Relaxed crystal structures

Y2Ti2O7 (P-1), relaxed in r2SCAN:
{"group": "P-1", "cell": {"a": 7.39, "b": 7.39, "c": 11.322, "alpha": 99.36, "beta": 99.49, "gamma": 60.5}, "sites": [["Y", "2i", 0.243, 0.5029, 0.4981], ["Y", "2i", 0.4962, 0.7649, 0.013], ["Y", "2i", -0.0028, 0.2436, 0.9706], ["Y", "2i", 0.7576, 0.0016, 0.5275], ["Ti", "2i", 0.155, 0.3455, 0.7498], ["Ti", "2i", 0.6403, 0.8577, 0.7506], ["Ti", "2i", 0.4394, 0.5077, 0.2528], ["Ti", "2i", 0.8726, 0.133, 0.2481], ["O", "2i", 0.2068, 0.4456, 0.2744], ["O", "2i", 0.57, 0.8444, 0.2213], ["O", "2i", 0.365, 0.5903, 0.1018], ["O", "2i", 0.4067, 0.643, 0.4067], ["O", "2i", 0.1076, 0.3262, 0.5727], ["O", "2i", 0.6838, 0.8842, 0.9334], ["O", "2i", 0.2631, 0.5522, 0.7203], ["O", "2i", 0.4318, 0.7806, 0.7857], ["O", "2i", 0.5615, 0.8569, 0.5832], ["O", "2i", 0.1401, 0.4461, 0.9128], ["O", "2i", 0.8766, 0.148, 0.4209], ["O", "2i", 0.8507, 0.1278, 0.0761], ["O", "2i", 0.0623, 0.155, 0.7723], ["O", "2i", 0.8467, 0.9222, 0.7279]]}

Y2Ti3O9 (Pnma), relaxed in r2SCAN:
{"group": "Pnma", "cell": {"a": 5.519, "b": 7.501, "c": 15.759}, "sites": [["Y", "4c", 0.053, 0.25, 0.3261], ["Y", "4c", 0.0592, 0.25, 0.6637], ["Ti", "4b", 0, 0, 0.5], ["Ti", "8d", 0.0046, 0, 0.1527], ["O", "4c", 0.4746, 0.25, 0.0302], ["O", "4c", 0.4658, 0.25, 0.3577], ["O", "4c", 0.4784, 0.25, 0.6978], ["O", "8d", 0.2846, 0.0477, 0.2312], ["O", "8d", 0.2812, 0.0575, 0.5709], ["O", "8d", 0.3173, 0.0348, 0.8937]]}

Y2Ti3O9 (P212121), relaxed in r2SCAN:
{"group": "P2_12_12_1", "cell": {"a": 5.514, "b": 7.516, "c": 15.759}, "sites": [["Y", "4a", 0.0536, 0.2513, 0.5754], ["Y", "4a", 0.0587, 0.2507, 0.9138], ["Ti", "4a", -0.0038, 0.0111, 0.7483], ["Ti", "4a", 0.0055, 1, 0.4023], ["Ti", "4a", 0.0042, 0.5001, 0.4027], ["O", "4a", 0.4731, 0.2525, 0.2809], ["O", "4a", 0.4662, 0.2498, 0.6074], ["O", "4a", 0.4784, 0.2498, 0.9477], ["O", "4a", 0.2848, 0.0474, 0.4815], ["O", "4a", 0.2847, 0.4523, 0.4809], ["O", "4a", 0.28, 0.0566, 0.8209], ["O", "4a", 0.2823, 0.4404, 0.8206], ["O", "4a", 0.3177, 0.035, 0.1437], ["O", "4a", 0.3167, 0.4653, 0.1437]]}

Y2Ti3O9 (P21/c), relaxed in r2SCAN:
{"group": "P2_1/c", "cell": {"a": 13.012, "b": 5.463, "c": 9.197, "beta": 90.73}, "sites": [["Y", "4e", 0.0785, 0.0661, 0.8277], ["Y", "4e", 0.4139, 0.0604, 0.1604], ["Ti", "2c", 0, 0.5, 0], ["Ti", "2d", 0.5, 0, 0.5], ["Ti", "4e", 0.1761, -0.0206, 0.1724], ["Ti", "4e", 0.3263, 0.5026, 0.3375], ["O", "4e", 0.1045, 0.4804, 0.8531], ["O", "4e", 0.4496, 0.4686, 0.1972], ["O", "4e", 0.783, 0.4783, 0.5338], ["O", "4e", 0.2501, 0.2781, 0.2122], ["O", "4e", 0.5752, 0.3128, 0.5406], ["O", "4e", 0.922, 0.2948, 0.8614], ["O", "4e", 0.3921, 0.2864, 0.9294], ["O", "4e", 0.7123, 0.294, 0.2716], ["O", "4e", 0.05, 0.3021, 0.5921]]}

Y2Ti3O9 (P212121), relaxed in r2SCAN:
{"group": "P2_12_12_1", "cell": {"a": 16.338, "b": 7.504, "c": 5.351}, "sites": [["Y", "4a", 0.189, 0.2523, 0.2601], ["Y", "4a", 0.3498, 0.2491, 0.737], ["Ti", "4a", 0.0008, 0.0124, 0.2425], ["Ti", "4a", 0.1524, 0.4982, 0.7559], ["Ti", "4a", 0.1535, 0.0019, 0.7538], ["O", "4a", 0.1653, 0.2495, 0.8344], ["O", "4a", 0.3228, 0.2501, 0.147], ["O", "4a", 0.4917, 0.2522, 0.8284], ["O", "4a", 0.0714, 0.5514, 0.9653], ["O", "4a", 0.0718, 0.9457, 0.9632], ["O", "4a", 0.1059, 0.0356, 0.4269], ["O", "4a", 0.1055, 0.4645, 0.429], ["O", "4a", 0.2328, 0.5523, 0.0255], ["O", "4a", 0.2333, 0.9476, 0.024]]}

Y2Zr2O7 (Ama2), relaxed in r2SCAN:
{"group": "Ama2", "cell": {"a": 7.37, "b": 10.388, "c": 7.471}, "sites": [["Y", "4a", 0, 0, 0], ["Y", "4b", 0.25, 0.2322, 0.2864], ["Zr", "4a", 0, 0, 0.521], ["Zr", "4b", 0.25, 0.2366, 0.7472], ["O", "4b", 0.25, 0.0912, 0.5249], ["O", "4b", 0.25, 0.1371, 0.0074], ["O", "4b", 0.25, 0.3581, 0.5262], ["O", "8c", 0.0206, 0.372, 0.2383], ["O", "8c", 0.0494, 0.3701, 0.82]]}

Y2Zr2O7 (P-1), relaxed in r2SCAN:
{"group": "P-1", "cell": {"a": 7.523, "b": 7.583, "c": 11.999, "alpha": 98.93, "beta": 99.26, "gamma": 60.29}, "sites": [["Y", "2i", 0.2468, 0.5035, 0.5006], ["Y", "2i", 0.4986, 0.7584, 0.0091], ["Y", "2i", 0.9974, 0.2418, 0.9758], ["Y", "2i", 0.7567, -0.0011, 0.5232], ["Zr", "2i", 0.1289, 0.3755, 0.7479], ["Zr", "2i", 0.6257, 0.8776, 0.7534], ["Zr", "2i", 0.4107, 0.5466, 0.2518], ["Zr", "2i", 0.8708, 0.1259, 0.2488], ["O", "2i", 0.2014, 0.4493, 0.2867], ["O", "2i", 0.5692, 0.8248, 0.2092], ["O", "2i", 0.3589, 0.5976, 0.0892], ["O", "2i", 0.4047, 0.65, 0.4162], ["O", "2i", 0.1067, 0.3249, 0.5652], ["O", "2i", 0.6834, 0.8897, 0.9379], ["O", "2i", 0.2649, 0.5476, 0.7104], ["O", "2i", 0.4482, 0.7587, 0.7968], ["O", "2i", 0.5495, 0.8652, 0.5825], ["O", "2i", 0.1323, 0.4577, 0.9169], ["O", "2i", 0.8733, 0.1444, 0.4234], ["O", "2i", 0.8552, 0.1242, 0.0751], ["O", "2i", 0.031, 0.1797, 0.7828], ["O", "2i", 0.8328, 0.9449, 0.7149]]}

Y2Zr2O7 (P-1), relaxed in r2SCAN:
{"group": "P-1", "cell": {"a": 6.229, "b": 6.593, "c": 7.383, "alpha": 72.93, "beta": 89.5, "gamma": 80.92}, "sites": [["Y", "2i", 0.1236, 0.2439, 0.4546], ["Y", "2i", 0.3488, 0.7406, 0.8169], ["Zr", "2i", 0.1293, 0.2272, 0.9259], ["Zr", "2i", 0.3802, 0.7242, 0.3191], ["O", "2i", 0.0027, 0.7045, 0.8436], ["O", "2i", 0.0361, 0.6205, 0.3234], ["O", "2i", 0.2062, 0.8816, 0.4873], ["O", "2i", 0.2064, 0.9006, 0.0626], ["O", "2i", 0.3615, 0.1003, 0.7242], ["O", "2i", 0.3982, 0.3635, 0.9328], ["O", "2i", 0.4358, 0.3936, 0.3905]]}
